Relaxed surfaces of CaSc4O6 (Cmcm)

Miller indices refer to the conventional cell with roughly a = 3.1 Å, b = 10.4 Å, c = 16.0 Å. A slab's termination, or an adsorbate's site, needn't be the most stable one. Unless it was free, the lattice is the bulk crystal's, which may come from another functional.

A (130) slab with N added as an adsorbate (8 Ca, 1 N, 48 O and 32 Sc atoms), relaxed in RPBE with the first 58 atoms held:
89
Lattice="7.0789 0 0 0 16.1395 0 0 0 24.653" pbc="T T F"
O 6.285 4.035 6.254
Ca 3.921 4.035 6.372
O 2.001 2.538 6.757
O 2.001 5.532 6.757
Sc 7.025 2.284 6.958
Sc 7.025 5.785 6.958
O 4.964 1.354 7.255
O 4.964 6.715 7.255
Sc 2.763 0.805 7.458
Sc 2.763 7.265 7.458
O 0.695 0.061 7.576
O 0.695 8.009 7.576
Sc 5.676 8.659 7.828
Sc 5.676 15.551 7.828
O 3.52 9.237 7.968
O 3.52 14.972 7.968
Sc 1.506 10.19 8.206
Sc 1.506 14.02 8.206
O 6.458 10.495 8.408
O 2.287 12.105 8.429
O 6.458 13.714 8.408
O 4.22 4.035 8.612
Ca 4.721 12.105 8.564
Ca 1.903 4.035 8.789
O 7.008 2.584 9.014
O 7.008 5.485 9.014
Sc 4.918 2.226 9.275
Sc 4.918 5.844 9.275
O 2.875 1.423 9.489
O 2.875 6.647 9.489
Sc 0.742 0.686 9.769
Sc 0.742 7.384 9.769
O 5.629 0.043 9.86
O 5.629 8.027 9.86
Sc 3.516 8.775 10.134
Sc 3.516 15.434 10.134
O 1.497 9.599 10.206
O 1.497 14.61 10.206
Sc 6.495 10.208 10.564
Sc 6.495 14.002 10.564
O 4.356 10.624 10.743
O 4.356 13.585 10.743
Ca 2.386 12.105 10.908
O 2.118 4.035 11.082
O 0.067 12.105 11.071
Ca 6.878 4.035 11.245
O 4.908 2.554 11.41
O 4.908 5.516 11.41
Sc 2.769 2.138 11.589
Sc 2.769 5.932 11.589
O 0.688 1.53 11.947
O 0.688 6.54 11.947
Sc 5.747 0.706 12.019
Sc 5.747 7.364 12.019
O 3.635 8.113 12.293
O 3.635 16.096 12.293
Sc 1.443 8.755 12.384
Sc 1.443 15.454 12.384
O 6.386 9.469 12.673
O 6.387 14.74 12.67
Sc 4.348 10.3 12.879
Sc 4.349 13.908 12.879
O 2.249 10.653 13.119
O 2.25 13.555 13.118
O 6.79 4.038 13.44
Ca 0.276 12.103 13.37
O 5.047 12.104 13.515
Ca 4.517 4.036 13.574
O 2.876 2.371 13.707
O 2.874 5.699 13.701
Sc 3.599 0.579 14.303
O 5.677 1.077 14.26
O 5.678 6.989 14.259
Sc 3.597 7.487 14.303
Sc 0.773 2.597 14.446
Sc 0.764 5.494 14.438
O 1.541 8.24 14.634
O 1.545 15.964 14.636
Sc 6.513 8.867 14.7
Sc 6.521 15.346 14.697
O 4.292 9.467 14.907
O 4.293 14.737 14.91
Sc 2.226 10.342 15.177
Sc 2.228 13.863 15.177
O 0.17 10.622 15.397
O 0.169 13.587 15.397
N 1.111 4.049 15.649
Ca 5.312 12.112 15.761
O 2.962 12.102 15.897

A (130) slab with N added as an adsorbate (8 Ca, 1 N, 48 O and 32 Sc atoms), relaxed in RPBE with the first 58 atoms held:
89
Lattice="7.0789 0 0 0 16.1395 0 0 0 24.653" pbc="T T F"
O 6.285 4.035 6.254
Ca 3.921 4.035 6.372
O 2.001 2.538 6.757
O 2.001 5.532 6.757
Sc 7.025 2.284 6.958
Sc 7.025 5.785 6.958
O 4.964 1.354 7.255
O 4.964 6.715 7.255
Sc 2.763 0.805 7.458
Sc 2.763 7.265 7.458
O 0.695 0.061 7.576
O 0.695 8.009 7.576
Sc 5.676 8.659 7.828
Sc 5.676 15.551 7.828
O 3.52 9.237 7.968
O 3.52 14.972 7.968
Sc 1.506 10.19 8.206
Sc 1.506 14.02 8.206
O 6.458 10.495 8.408
O 2.287 12.105 8.429
O 6.458 13.714 8.408
O 4.22 4.035 8.612
Ca 4.721 12.105 8.564
Ca 1.903 4.035 8.789
O 7.008 2.584 9.014
O 7.008 5.485 9.014
Sc 4.918 2.226 9.275
Sc 4.918 5.844 9.275
O 2.875 1.423 9.489
O 2.875 6.647 9.489
Sc 0.742 0.686 9.769
Sc 0.742 7.384 9.769
O 5.629 0.043 9.86
O 5.629 8.027 9.86
Sc 3.516 8.775 10.134
Sc 3.516 15.434 10.134
O 1.497 9.599 10.206
O 1.497 14.61 10.206
Sc 6.495 10.208 10.564
Sc 6.495 14.002 10.564
O 4.356 10.624 10.743
O 4.356 13.585 10.743
Ca 2.386 12.105 10.908
O 2.118 4.035 11.082
O 0.067 12.105 11.071
Ca 6.878 4.035 11.245
O 4.908 2.554 11.41
O 4.908 5.516 11.41
Sc 2.769 2.138 11.589
Sc 2.769 5.932 11.589
O 0.688 1.53 11.947
O 0.688 6.54 11.947
Sc 5.747 0.706 12.019
Sc 5.747 7.364 12.019
O 3.635 8.113 12.293
O 3.635 16.096 12.293
Sc 1.443 8.755 12.384
Sc 1.443 15.454 12.384
O 6.429 9.417 12.736
O 6.363 14.746 12.68
Sc 4.177 10.197 12.916
O 2.207 10.609 12.855
Sc 4.353 13.789 12.924
O 2.279 13.588 13.148
O 2.734 5.568 13.604
Ca 0.239 11.911 13.585
O 4.916 12.009 13.618
O 2.758 2.402 13.744
O 7.013 3.99 13.752
Ca 4.703 4.653 13.859
Sc 0.687 2.117 13.955
Sc 0.804 5.889 13.969
O 5.924 6.751 14.063
O 5.783 1.114 14.199
Sc 3.67 0.679 14.258
O 1.292 8.012 14.477
O 1.483 16.105 14.566
Sc 6.421 15.242 14.727
Sc 6.453 8.749 14.772
O 4.462 9.305 14.801
O 4.298 14.881 14.843
Sc 2.228 14.071 15.181
O 0.258 13.626 15.355
Sc 2.922 8.355 15.674
O 6.902 10.528 15.726
Ca 4.557 11.235 16.048
O 2.735 12.579 16.364
Sc 1.417 11.133 16.86
N 2.72 9.739 16.992

A (130) slab (8 Ca, 48 O and 32 Sc atoms), relaxed in RPBE with the first 58 atoms held:
88
Lattice="7.0789 0 0 0 16.1395 0 0 0 24.653" pbc="T T F"
O 6.285 4.035 6.254
Ca 3.921 4.035 6.372
O 2.001 2.538 6.757
O 2.001 5.532 6.757
Sc 7.025 2.284 6.958
Sc 7.025 5.785 6.958
O 4.964 1.354 7.255
O 4.964 6.715 7.255
Sc 2.763 0.805 7.458
Sc 2.763 7.265 7.458
O 0.695 0.061 7.576
O 0.695 8.009 7.576
Sc 5.676 8.659 7.828
Sc 5.676 15.551 7.828
O 3.52 9.237 7.968
O 3.52 14.972 7.968
Sc 1.506 10.19 8.206
Sc 1.506 14.02 8.206
O 6.458 10.495 8.408
O 2.287 12.105 8.429
O 6.458 13.714 8.408
O 4.22 4.035 8.612
Ca 4.721 12.105 8.564
Ca 1.903 4.035 8.789
O 7.008 2.584 9.014
O 7.008 5.485 9.014
Sc 4.918 2.226 9.275
Sc 4.918 5.844 9.275
O 2.875 1.423 9.489
O 2.875 6.647 9.489
Sc 0.742 0.686 9.769
Sc 0.742 7.384 9.769
O 5.629 0.043 9.86
O 5.629 8.027 9.86
Sc 3.516 8.775 10.134
Sc 3.516 15.434 10.134
O 1.497 9.599 10.206
O 1.497 14.61 10.206
Sc 6.495 10.208 10.564
Sc 6.495 14.002 10.564
O 4.356 10.624 10.743
O 4.356 13.585 10.743
Ca 2.386 12.105 10.908
O 2.118 4.035 11.082
O 0.067 12.105 11.071
Ca 6.878 4.035 11.245
O 4.908 2.554 11.41
O 4.908 5.516 11.41
Sc 2.769 2.138 11.589
Sc 2.769 5.932 11.589
O 0.688 1.53 11.947
O 0.688 6.54 11.947
Sc 5.747 0.706 12.019
Sc 5.747 7.364 12.019
O 3.635 8.113 12.293
O 3.635 16.096 12.293
Sc 1.443 8.755 12.384
Sc 1.443 15.454 12.384
O 6.389 9.491 12.664
O 6.389 14.718 12.663
Sc 4.347 10.294 12.877
Sc 4.347 13.915 12.877
O 2.256 10.654 13.14
O 2.256 13.556 13.141
Ca 0.283 12.105 13.365
O 5.044 12.105 13.539
Ca 4.545 4.035 13.582
O 2.806 2.427 13.746
O 6.977 4.035 13.724
O 2.806 5.643 13.746
Sc 0.679 2.12 13.948
Sc 0.679 5.95 13.948
O 5.745 1.168 14.186
O 5.745 6.902 14.186
Sc 3.588 0.59 14.323
Sc 3.588 7.479 14.322
O 1.49 8.131 14.578
O 1.491 16.078 14.578
Sc 6.499 8.874 14.694
Sc 6.499 15.335 14.694
O 4.3 9.423 14.9
O 4.299 14.786 14.9
Sc 2.239 10.353 15.194
Sc 2.239 13.857 15.194
O 0.184 10.606 15.395
O 0.184 13.603 15.394
Ca 5.34 12.105 15.777
O 2.978 12.105 15.896

A (130) slab (10 Ca, 60 O and 40 Sc atoms), relaxed in r2SCAN:
110
Lattice="6.9732 0 0 0 15.8359 0 0 0 26.8165" pbc="T T F"
O 6.205 3.959 7.512
Ca 3.888 3.959 7.602
O 1.992 2.496 8.016
O 1.992 5.422 8.016
Sc 6.923 2.206 8.161
Sc 6.923 5.711 8.161
O 4.887 1.327 8.497
O 4.887 6.591 8.497
Sc 2.758 0.772 8.637
Sc 2.758 7.146 8.637
O 0.708 0.064 8.854
O 0.708 7.854 8.854
Sc 5.606 8.539 8.996
Sc 5.606 15.214 8.996
O 3.473 9.075 9.232
O 3.473 14.678 9.232
Sc 1.504 10.028 9.399
Sc 1.504 13.726 9.399
O 6.394 10.299 9.662
O 2.275 11.877 9.745
O 6.394 13.455 9.662
O 4.168 3.959 9.827
Ca 4.664 11.877 9.839
Ca 1.878 3.959 9.926
O 6.915 2.531 10.196
O 6.915 5.387 10.196
Sc 4.86 2.172 10.483
Sc 4.86 5.746 10.483
O 2.845 1.313 10.719
O 2.845 6.605 10.719
O 5.558 0.032 11.048
Sc 0.7 0.679 10.964
Sc 0.7 7.238 10.964
O 5.558 7.886 11.048
Sc 3.534 8.626 11.321
Sc 3.534 15.128 11.321
O 1.496 9.317 11.4
O 1.496 14.437 11.4
Sc 6.414 9.99 11.775
Sc 6.414 13.764 11.775
O 4.305 10.431 11.935
O 4.305 13.323 11.935
O 2.157 3.959 12.169
O 0.101 11.877 12.238
Ca 2.38 11.877 12.186
Ca 6.83 3.959 12.308
O 4.861 2.518 12.573
O 4.861 5.4 12.573
Sc 2.781 2.144 12.765
Sc 2.781 5.774 12.765
O 0.757 1.511 12.968
O 0.757 6.407 12.968
Sc 5.712 0.659 13.206
Sc 5.712 7.259 13.206
O 3.537 0 13.408
O 3.537 7.918 13.408
Sc 1.362 8.577 13.611
Sc 1.362 15.176 13.611
O 6.317 9.429 13.849
O 6.317 14.325 13.849
Sc 4.293 10.062 14.051
Sc 4.293 13.692 14.051
O 2.213 10.435 14.243
O 2.213 13.318 14.243
Ca 0.245 11.877 14.509
O 0 3.959 14.578
Ca 4.694 3.959 14.63
O 4.917 11.877 14.647
O 2.769 2.513 14.882
O 2.769 5.405 14.882
Sc 0.66 2.072 15.041
Sc 0.66 5.846 15.041
O 5.578 1.399 15.416
O 5.578 6.519 15.416
Sc 3.54 0.708 15.496
Sc 3.54 7.21 15.496
O 1.516 7.95 15.768
O 1.516 15.804 15.768
Sc 6.374 8.597 15.852
Sc 6.374 15.156 15.852
O 4.229 9.23 16.097
O 4.229 14.523 16.097
Sc 2.215 10.09 16.334
Sc 2.215 13.664 16.334
O 0.16 10.449 16.62
O 0.16 13.305 16.62
Ca 5.196 11.877 16.891
Ca 2.41 3.959 16.978
O 2.907 11.877 16.989
O 4.8 3.959 17.071
O 0.68 2.381 17.154
O 0.68 5.537 17.154
Sc 5.571 2.11 17.418
Sc 5.571 5.808 17.418
O 3.601 1.157 17.584
O 3.601 6.761 17.584
Sc 1.468 0.621 17.82
Sc 1.468 7.297 17.82
O 6.366 7.982 17.962
O 6.366 15.772 17.962
Sc 4.316 8.69 18.179
Sc 4.316 15.064 18.179
O 2.187 9.245 18.32
O 2.187 14.509 18.32
Sc 0.152 10.124 18.655
Sc 0.152 13.629 18.655
O 5.082 10.414 18.8
O 5.082 13.34 18.8
Ca 3.186 11.877 19.214
O 0.87 11.877 19.305

A (001) slab (4 Ca, 24 O and 16 Sc atoms), relaxed in r2SCAN:
44
Lattice="3.1109 0 0 0 10.3633 0 0 0 30.8559" pbc="T T F"
Ca 1.555 3.641 7.49
O 0 2.174 7.559
O 0 4.912 8.775
Sc 0 1.032 9.059
O 1.555 10.122 9.056
Sc 1.555 6.122 9.614
O 1.555 2.329 10.205
O 0 7.583 10.18
Sc 0 3.833 10.707
Sc 1.555 8.98 10.671
O 0 10.293 11.531
O 1.555 5.08 11.565
Sc 1.555 1.375 12.133
Sc 0 6.526 12.141
O 0 2.779 12.769
O 1.555 8.027 12.769
Sc 1.555 4.118 13.576
Sc 0 9.267 13.623
O 1.555 0.334 13.938
O 0 5.528 14.019
Ca 0 1.534 15.42
O 1.555 3.224 15.43
Ca 1.555 6.716 15.436
O 0 8.406 15.426
O 1.555 0.346 16.837
O 0 5.516 16.918
Sc 1.555 4.086 17.232
Sc 0 9.299 17.28
O 0 2.846 18.086
O 1.555 7.961 18.086
Sc 1.555 1.344 18.715
Sc 0 6.557 18.722
O 1.555 5.112 19.325
O 0 10.262 19.291
Sc 1.555 9.014 20.149
Sc 0 3.799 20.185
O 1.555 2.401 20.676
O 0 7.511 20.651
Sc 0 0.94 21.242
O 0 4.94 21.8
Sc 1.555 6.213 21.797
O 1.555 10.093 22.081
O 1.555 7.355 23.296
Ca 0 8.822 23.365

A (013) slab (10 Ca, 60 O and 40 Sc atoms), relaxed in r2SCAN:
110
Lattice="3.1109 0 0 0 34.8906 0 0 0 26.6095" pbc="T T F"
Sc 0 5.428 7.543
Sc 1.555 2.592 7.614
O 1.555 20.933 8.376
Ca 0 34.484 8.355
O 1.555 17.604 8.512
O 1.555 29.748 8.545
O 0 3.763 8.572
O 1.555 23.766 8.626
O 1.555 11.927 8.738
O 0 14.771 8.684
Sc 0 22.18 8.73
Sc 0 25.252 8.707
Sc 0 28.288 8.673
O 1.555 32.78 8.71
O 1.555 6.329 8.8
O 0 9.083 8.8
Ca 0 19.068 8.839
Sc 0 31.251 8.819
O 1.555 1.13 8.948
O 1.555 26.741 8.874
Sc 1.555 15.889 9.262
Sc 0 12.928 9.424
Sc 1.555 10.043 9.533
Sc 0 7.343 9.925
Ca 1.555 4.3 10.413
O 0 22.106 10.745
O 0 25.284 10.741
O 0 16.508 10.941
O 0 28.188 10.913
Sc 1.555 29.787 10.882
Sc 1.555 32.847 10.894
Sc 1.555 1.117 10.994
O 1.555 8.415 10.962
O 0 11.167 10.993
O 1.555 13.775 10.96
O 1.555 19.383 10.992
O 0 34.424 10.99
Sc 1.555 26.732 11.101
O 0 31.36 11.05
O 0 2.543 11.246
O 0 5.721 11.288
Ca 1.555 23.613 11.499
Sc 0 20.484 11.896
Sc 1.555 17.617 11.971
Sc 0 14.734 12.126
Sc 1.555 11.89 12.233
Ca 0 8.807 12.705
O 1.555 29.854 13.027
O 1.555 26.599 13.103
O 1.555 32.805 13.131
O 1.555 1.023 13.305
Sc 0 2.578 13.341
Sc 0 5.694 13.261
O 0 13.012 13.258
O 1.555 15.789 13.314
O 0 18.469 13.305
O 1.555 21.149 13.295
Sc 0 31.243 13.348
Sc 0 34.359 13.269
O 0 23.925 13.352
O 1.555 4.133 13.478
O 1.555 10.338 13.507
O 1.555 7.084 13.583
Ca 0 28.131 13.904
Sc 1.555 25.048 14.377
Sc 0 22.203 14.483
Sc 1.555 19.321 14.638
Sc 0 16.453 14.714
Ca 1.555 13.325 15.111
O 0 31.216 15.322
O 0 34.394 15.364
Sc 1.555 10.206 15.509
Sc 1.555 0.93 15.615
O 0 2.514 15.62
O 0 5.578 15.559
O 1.555 17.554 15.617
O 1.555 23.162 15.65
O 0 25.77 15.616
O 1.555 28.523 15.647
Sc 1.555 4.091 15.716
Sc 1.555 7.151 15.727
O 0 8.75 15.697
O 0 20.429 15.668
O 0 11.653 15.868
O 0 14.831 15.865
Ca 1.555 32.638 16.196
Sc 0 29.595 16.684
Sc 1.555 26.895 17.077
Sc 0 24.01 17.185
Sc 1.555 21.049 17.347
O 1.555 0.917 17.661
O 1.555 10.197 17.736
Sc 0 5.686 17.791
Ca 0 17.87 17.771
O 0 27.854 17.81
O 1.555 30.609 17.81
O 1.555 4.157 17.9
Sc 0 8.649 17.937
Sc 0 11.685 17.903
Sc 0 14.757 17.879
O 0 22.166 17.926
O 1.555 25.01 17.871
O 1.555 13.171 17.984
O 0 33.174 18.037
O 1.555 7.189 18.064
O 1.555 19.333 18.098
O 1.555 16.004 18.234
Ca 0 2.453 18.255
Sc 1.555 34.345 18.996
Sc 0 31.509 19.067

A (025) slab (8 Ca, 48 O and 32 Sc atoms), relaxed in r2SCAN with the first 35 atoms held:
88
Lattice="3.1109 0 0 1.5555 30.3646 0 0 0 25.756" pbc="T T F"
Sc 3.111 13.323 11.146
O 1.555 14.857 11.168
Ca 3.111 10.134 11.336
Sc 3.111 16.407 11.343
Sc 1.555 28.956 11.421
Sc 1.555 1.43 11.469
Sc 3.111 4.158 11.511
O 1.555 17.976 11.49
Sc 1.555 6.997 11.56
Sc 3.111 19.546 11.637
Ca 3.111 25.819 11.644
O 1.555 21.095 11.812
Sc 3.111 22.63 11.835
O 1.555 24.037 12.252
O 1.555 27.258 12.523
O 3.111 29.968 12.483
O 3.111 2.293 12.768
O 1.555 5.005 12.841
O 3.111 7.717 12.915
O 1.555 10.406 13.199
O 3.111 13.116 13.159
O 3.111 16.337 13.431
Sc 1.555 17.745 13.848
O 3.111 19.279 13.87
Ca 1.555 14.555 14.039
Sc 1.555 20.828 14.046
Sc 1.555 3.012 14.123
Sc 3.111 5.851 14.171
Sc 1.555 8.579 14.213
O 3.111 22.398 14.192
Sc 3.111 11.419 14.262
Sc 1.555 23.968 14.339
Ca 1.555 30.241 14.346
O 3.111 25.517 14.515
Sc 1.555 27.051 14.537
O 1.555 29.162 7.89
O 1.555 1.614 7.988
O 3.111 4.435 7.97
O 3.111 7.759 8.043
Ca 1.555 5.858 8.437
Sc 1.555 8.96 8.483
O 3.111 10.58 8.478
Sc 3.111 2.692 8.635
Sc 1.555 12.052 8.684
Sc 3.111 24.496 8.742
Sc 1.555 27.314 8.658
Sc 3.111 30.123 8.655
O 3.111 13.541 8.94
Sc 1.555 15.116 8.947
O 3.111 16.615 9.028
Ca 1.555 21.323 9.107
Sc 1.555 18.081 9.332
O 3.111 19.604 9.41
O 3.111 22.801 9.815
O 1.555 25.518 9.774
O 3.111 28.269 10.114
O 3.111 0.518 10.233
O 1.555 3.196 10.348
O 1.555 8.717 10.471
O 3.111 6 10.573
O 1.555 11.912 10.704
O 3.111 28.458 14.983
O 3.111 4.008 15.11
O 1.555 1.293 15.214
O 1.555 6.812 15.335
O 3.111 9.498 15.44
O 1.555 12.114 15.583
O 1.555 17.559 15.833
O 3.111 14.909 15.883
O 1.555 20.753 16.274
Sc 3.111 22.273 16.345
Ca 3.111 18.993 16.595
O 1.555 23.747 16.65
Sc 3.111 25.251 16.738
O 1.555 26.825 16.743
Sc 3.111 7.306 17.05
Sc 1.555 10.243 17.018
Sc 1.555 15.81 16.961
Sc 3.111 28.314 17.001
Sc 3.111 13.093 17.118
Sc 1.555 1.042 17.201
Ca 1.555 4.142 17.248
O 1.555 29.788 17.208
O 3.111 2.244 17.643
O 3.111 5.565 17.717
O 1.555 8.387 17.687
O 3.111 11.191 17.784
O 1.555 14.022 17.915
